Relaxed surfaces of Zr2Ir3Pt3 (Pmmm)

Miller indices refer to the conventional cell with roughly a = 3.9 Å, b = 4.0 Å, c = 7.9 Å. A slab's termination, or an adsorbate's site, needn't be the most stable one. Unless it was free, the lattice is the bulk crystal's, which may come from another functional.

A (112) slab (15 Ir, 15 Pt and 10 Zr atoms), relaxed in PBEsol:
40
Lattice="5.6004 0 0 -0.1275 9.6992 0 0 0 24.1695" pbc="T T F"
Pt 1.499 0.79 7.548
Zr 0.025 3.239 7.526
Pt 2.853 3.213 7.535
Zr 2.767 8.077 7.508
Ir 4.26 0.818 7.584
Ir 1.386 5.706 7.597
Pt 4.223 5.677 7.571
Ir 0.012 8.048 7.613
Zr 2.874 1.619 9.741
Pt 0.071 1.623 9.821
Ir 4.25 4.04 9.816
Pt 1.438 4.053 9.828
Zr -0.004 6.452 9.781
Ir 2.796 6.481 9.806
Ir 1.39 8.859 9.796
Pt 4.172 8.869 9.808
Zr 0.128 0.001 12.085
Pt 2.928 0.001 12.085
Ir 1.496 2.439 12.093
Pt 4.295 2.443 12.104
Ir 0.064 4.851 12.085
Zr 2.864 4.851 12.085
Pt 1.433 7.259 12.066
Ir 4.232 7.263 12.076
Pt 4.29 5.649 14.341
Pt 0.057 8.079 14.349
Pt 1.556 0.833 14.361
Ir 4.338 0.843 14.373
Zr 0.132 3.25 14.389
Ir 2.932 3.221 14.364
Ir 1.478 5.662 14.353
Zr 2.854 8.083 14.429
Ir 0.116 1.654 16.556
Pt 1.505 4.025 16.598
Ir 4.342 3.996 16.572
Zr 0.103 6.463 16.644
Pt 2.875 6.489 16.634
Ir 1.468 8.884 16.585
Pt 4.229 8.912 16.622
Zr 2.961 1.625 16.661

A (001) slab (6 Ir, 6 Pt and 4 Zr atoms), relaxed in PBEsol with the first 8 atoms held:
16
Lattice="3.9147 0 0 0 4.0049 0 0 0 28.8473" pbc="T T F"
Ir 1.957 0 11.435
Pt 0 2.002 11.425
Zr 0 0 13.427
Pt 1.957 2.002 13.427
Ir 1.957 0 15.42
Pt 0 2.002 15.43
Zr 0 0 17.387
Ir 1.957 2.002 17.387
Ir 1.957 0 7.617
Pt 0 2.002 7.592
Zr 0 0 9.425
Ir 1.957 2.002 9.482
Pt 0 2.002 19.341
Ir 1.957 0 19.396
Zr 0 0 21.343
Pt 1.957 2.002 21.278

A (111) slab (24 Ir, 24 Pt and 16 Zr atoms), relaxed in PBEsol:
64
Lattice="5.6004 0 0 -0.1275 16.8003 0 0 0 25.5578" pbc="T T F"
Zr 0.007 3.63 7.621
Pt 2.864 3.628 7.624
Pt 1.493 1.363 8.233
Pt 4.218 9.713 8.248
Ir 4.27 1.407 8.263
Ir 1.45 9.691 8.298
Zr 0.014 7.48 8.837
Zr 2.757 15.868 8.838
Ir 2.84 7.429 8.922
Ir -0.003 15.877 8.947
Pt 1.447 5.17 9.42
Ir 4.254 5.186 9.401
Ir 1.381 13.64 9.525
Pt 4.212 13.605 9.506
Zr 0.017 11.228 10.03
Zr 2.88 2.796 10.134
Pt 2.81 11.279 10.074
Pt 0.078 2.844 10.182
Ir 1.512 0.449 10.834
Pt 4.296 0.46 10.849
Pt 1.436 8.841 10.814
Ir 4.254 8.839 10.793
Ir 0.06 6.509 11.433
Zr 2.856 6.501 11.463
Zr -0.015 14.921 11.456
Ir 2.785 14.956 11.457
Pt 1.439 12.615 12.12
Ir 4.235 12.602 12.102
Ir 1.483 4.199 12.16
Pt 4.305 4.209 12.174
Pt 0.066 10.272 12.733
Zr 2.866 10.293 12.716
Zr 0.126 1.843 12.841
Pt 2.926 1.863 12.825
Ir 1.509 7.937 13.398
Pt 4.286 7.926 13.384
Pt 1.425 16.321 13.438
Ir 4.23 16.334 13.456
Zr 0.135 5.634 14.095
Ir 2.931 5.626 14.125
Ir 0.079 13.98 14.101
Zr 2.879 14.015 14.101
Pt 1.555 3.294 14.744
Ir 1.479 11.687 14.724
Pt 4.296 11.675 14.709
Ir 4.338 3.296 14.765
Zr 0.111 9.34 15.424
Pt 2.913 9.291 15.376
Pt 0.181 0.856 15.483
Zr 2.974 0.908 15.528
Ir 1.483 15.295 16.032
Pt 1.545 6.966 16.138
Pt 4.253 15.331 16.052
Ir 4.338 6.95 16.156
Ir 0.151 4.707 16.636
Ir 2.867 13.059 16.611
Zr 2.977 4.656 16.721
Zr 0.107 13.067 16.719
Ir 1.542 2.444 17.26
Pt 4.374 2.422 17.31
Ir 4.322 10.728 17.295
Pt 1.499 10.772 17.325
Pt 0.128 8.508 17.933
Zr 2.985 8.505 17.937

A (010) slab (9 Ir, 9 Pt and 6 Zr atoms), relaxed in PBEsol with the first 8 atoms held:
24
Lattice="3.9147 0 0 0 7.9199 0 0 0 25.0124" pbc="T T F"
Zr 0 0 11.505
Ir 1.957 1.967 11.505
Zr 0 3.96 11.505
Ir 1.957 5.952 11.505
Ir 1.957 0 13.507
Pt 0 1.958 13.507
Pt 1.957 3.96 13.507
Pt 0 5.962 13.507
Zr 0 0 7.498
Zr 0 3.96 7.459
Ir 1.957 1.995 7.588
Ir 1.957 5.925 7.588
Ir 1.957 0 9.486
Pt 0 1.966 9.518
Pt 1.957 3.96 9.503
Pt 0 5.954 9.518
Zr 0 0 15.526
Ir 1.957 1.953 15.502
Ir 1.957 5.966 15.502
Zr 0 3.96 15.577
Ir 1.957 0 17.345
Pt 0 1.948 17.412
Pt 1.957 3.96 17.442
Pt 0 5.972 17.412
